Relaxed structures from a DFT study of the recoil ejection of F from the surface of initially bare Si(100), with buckled dimers (p(2×2)), then modified (added F: 8.5 per nm²)

They can include metastable forms, forms that only their symmetry keeps from distorting, and reference structures, such as a clean host or a free molecule. Many lattices were held, and may come from another functional. Learned potentials proposed many of the starting structures, and made any amorphous part.

A slab (10 F, 16 H and 56 Si atoms), relaxed in r2SCAN with the first 32 atoms held:
82
Lattice="10.8715 0 0 0 10.8715 0 0 0 24.5" pbc="T T F"
H 0.814 0.797 2.007
H 6.227 0.815 2
H 1.92 1.904 2.007
H 7.338 1.927 2
H 3.515 3.532 2.007
H 8.969 3.509 2
H 4.622 4.638 2.007
H 10.08 4.62 2
H 6.25 6.233 2.007
H 0.791 6.251 2
H 7.356 7.339 2.007
H 1.903 7.362 2
H 3.533 8.945 2
H 8.951 8.968 2.007
H 4.644 10.056 2
H 10.057 10.074 2.007
Si 0 0 2.929
Si 5.436 0 2.929
Si 2.718 2.718 2.929
Si 8.154 2.718 2.929
Si 0 5.436 2.929
Si 5.436 5.436 2.929
Si 2.718 8.154 2.929
Si 8.154 8.154 2.929
Si 4.077 1.359 4.287
Si 9.513 1.359 4.287
Si 1.359 4.077 4.287
Si 6.795 4.077 4.287
Si 4.077 6.795 4.287
Si 9.513 6.795 4.287
Si 1.359 9.513 4.287
Si 6.795 9.513 4.287
Si 8.137 0.016 5.646
Si 5.46 2.693 5.644
Si 10.864 2.734 5.641
Si 8.156 5.425 5.641
Si 2.697 5.456 5.644
Si 0.02 8.134 5.646
Si 5.42 8.161 5.641
Si 2.729 10.868 5.641
Si 4.079 4.076 6.927
Si 9.514 9.512 6.939
Si 1.374 1.377 6.961
Si 9.511 4.079 7.031
Si 6.777 6.781 6.961
Si 4.075 9.514 7.031
Si 6.798 1.357 7.074
Si 1.36 6.795 7.074
Si 0.006 0.007 8.265
Si 2.748 2.748 8.296
Si 5.406 5.407 8.296
Si 8.148 8.149 8.266
Si 8.181 2.728 8.437
Si 10.844 5.426 8.436
Si 2.728 8.18 8.438
Si 5.426 10.845 8.437
Si 9.564 1.301 9.729
Si 4.012 1.372 9.721
Si 1.37 4.012 9.72
Si 6.783 4.142 9.719
Si 4.142 6.783 9.721
Si 9.461 6.854 9.729
Si 6.853 9.462 9.73
Si 1.301 9.565 9.729
Si 2.203 0.488 10.946
Si 0.488 2.203 10.945
Si 7.666 5.951 10.945
Si 5.951 7.666 10.945
Si 10.36 8.666 10.923
Si 8.665 10.361 10.923
Si 5.567 2.588 10.984
Si 2.584 5.569 10.985
F 1.493 6.658 11.446
F 6.655 1.498 11.45
F 4.989 3.174 12.343
F 3.163 4.993 12.348
F 2.611 0.102 12.453
F 0.102 2.612 12.452
F 8.051 5.546 12.453
F 5.547 8.051 12.453
F 10.65 8.381 12.476
F 8.379 10.652 12.476
